Relaxed crystal structures

EuCl2·2H2O (C2/m), relaxed in r2SCAN+rVV10:
{"group": "C2/m", "cell": {"a": 7.526, "b": 9.133, "c": 4.222, "beta": 98.13}, "sites": [["Eu", "2a", 0, 0, 0], ["O", "4g", 0, 0.2713, 0], ["H", "8j", 0.0695, 0.3358, 0.1541], ["Cl", "4i", 0.2594, 0, 0.5596]]}

MoOCl3 (P-421m), relaxed in r2SCAN+rVV10:
{"group": "P-42_1m", "cell": {"a": 10.543, "c": 3.902}, "sites": [["Mo", "4e", 0.1008, 0.6008, 0.3293], ["O", "4e", 0.0949, 0.5949, 0.766], ["Cl", "4e", 0.3753, 0.8753, 0.753], ["Cl", "8f", 0.3174, 0.6036, 0.2507]]}

Mo2(OH)Cl5 (Pm), relaxed in r2SCAN+rVV10:
{"group": "Pm", "cell": {"a": 6.102, "b": 5.805, "c": 6.166, "beta": 120.46}, "sites": [["Mo", "2c", 0, 0.2617, 0], ["O", "1a", 0.2388, 0, 0.0029], ["H", "1a", 0.4171, 0, 0.1311], ["Cl", "1a", 0.9834, 0, 0.3072], ["Cl", "1a", 0.68, 0, 0.6835], ["Cl", "1b", 0.6709, 0.5, -0.0058], ["Cl", "1b", 0.3359, 0.5, 0.3212], ["Cl", "1b", 0.0171, 0.5, 0.6841]]}

Mo2(OH)Cl5 (Pm), relaxed in r2SCAN+rVV10:
{"group": "Pm", "cell": {"a": 6.108, "b": 5.733, "c": 6.183, "beta": 120.49}, "sites": [["Mo", "2c", 0, 0.2648, 0], ["O", "1a", 0.2407, 0, 0.0047], ["H", "1a", 0.4164, 0, 0.1393], ["Cl", "1a", 0.9834, 0, 0.3073], ["Cl", "1a", 0.6808, 0, 0.6828], ["Cl", "1b", 0.6721, 0.5, -0.0043], ["Cl", "1b", 0.3374, 0.5, 0.3227], ["Cl", "1b", 0.0193, 0.5, 0.685]]}

Mo2(OH)Cl5 (Pm), relaxed in HSE06+D3:
{"group": "Pm", "cell": {"a": 5.994, "b": 5.831, "c": 6.125, "beta": 120.11}, "sites": [["Mo", "2c", 0, 0.2556, 0], ["O", "1a", 0.244, 0, 0.0025], ["H", "1a", 0.425, 0, 0.1264], ["Cl", "1a", 0.9798, 0, 0.3072], ["Cl", "1a", 0.6761, 0, 0.6836], ["Cl", "1b", 0.6715, 0.5, 0.994], ["Cl", "1b", 0.3307, 0.5, 0.3181], ["Cl", "1b", 0.0159, 0.5, 0.6877]]}

VCl2·H2O (Cmcm), relaxed in r2SCAN+rVV10:
{"group": "Cmcm", "cell": {"a": 8.956, "b": 7.421, "c": 5.952}, "sites": [["V", "4a", 0, 0, 0], ["O", "4c", 0, 0.2148, 0.25], ["Cl", "8g", 0.1835, 0.8612, 0.25], ["H", "8g", 0.0901, 0.2913, 0.25]]}

FeOCl·2H2O (P2/c), relaxed in r2SCAN+rVV10:
{"group": "P2/n", "cell": {"a": 3.275, "b": 7.203, "c": 7.823, "beta": 92.83}, "sites": [["Fe", "2e", 0.25, 0.1839, 0.25], ["Cl", "2e", 0.25, 0.5001, 0.25], ["O", "2f", 0.75, 0.0602, 0.25], ["O", "4g", 0.2551, 0.2003, 0.5148], ["H", "4g", 0.2578, 0.0957, 0.5989], ["H", "4g", 0.3938, 0.3053, 0.5704]]}

FeOCl·H2O (P21), relaxed in r2SCAN+rVV10:
{"group": "P2_1", "cell": {"a": 6.326, "b": 5.381, "c": 5.343, "beta": 119.23}, "sites": [["Fe", "2a", 0.1429, 0, 0.9862], ["O", "2a", 0.0395, 0.3157, 0.9078], ["Cl", "2a", 0.5299, 0.921, 0.3007], ["O", "2a", 0.1363, 0.8446, 0.6481], ["H", "2a", 1.0459, 0.8669, 0.4357], ["H", "2a", 0.2701, -0.2706, 0.6879]]}

FeOCl·H2O (P21), relaxed in r2SCAN:
{"group": "P2_1", "cell": {"a": 6.436, "b": 5.464, "c": 5.376, "beta": 117.84}, "sites": [["Fe", "2a", 0.1385, 0, 0.9825], ["O", "2a", 0.0301, 0.3081, 0.9031], ["Cl", "2a", 0.5165, 0.9419, 0.2863], ["O", "2a", 0.1362, 0.8458, 0.6473], ["H", "2a", 0.0496, 0.864, 0.4393], ["H", "2a", 0.2706, 0.7382, 0.6866]]}

VCl2·2H2O (C2/m), relaxed in HSE06+D3:
{"group": "C2/m", "cell": {"a": 7.213, "b": 8.669, "c": 3.538, "beta": 98.33}, "sites": [["V", "2a", 0, 0, 0], ["O", "4g", 0, 0.2425, 0], ["H", "8j", 0.0859, 0.3088, 0.1615], ["Cl", "4i", 0.244, 0, 0.5667]]}

Fe(OH)2Cl (C2/m), relaxed in r2SCAN+rVV10:
{"group": "C2/m", "cell": {"a": 5.539, "b": 10.231, "c": 5.237, "beta": 104.8}, "sites": [["Fe", "4g", 0, 0.1824, 0], ["Cl", "4i", 0.2119, 0, 0.2801], ["O", "8j", 0.2516, 0.304, 0.205], ["H", "8j", 0.2287, 0.3617, 0.3436]]}

FeOCl·H2O (P-1), relaxed in r2SCAN+rVV10:
{"group": "P-1", "cell": {"a": 3.215, "b": 5.653, "c": 8.042, "alpha": 109.9, "beta": 96.77, "gamma": 90.43}, "sites": [["Fe", "2i", 0.2098, 0.3036, 0.3667], ["O", "2i", 0.1578, 0.9207, 0.2654], ["O", "2i", 0.2475, 0.6816, 0.4923], ["H", "2i", 0.2023, 0.8229, 0.349], ["H", "2i", 0.29, 0.8347, 0.1597], ["Cl", "2i", 0.3592, 0.6697, 0.8586]]}
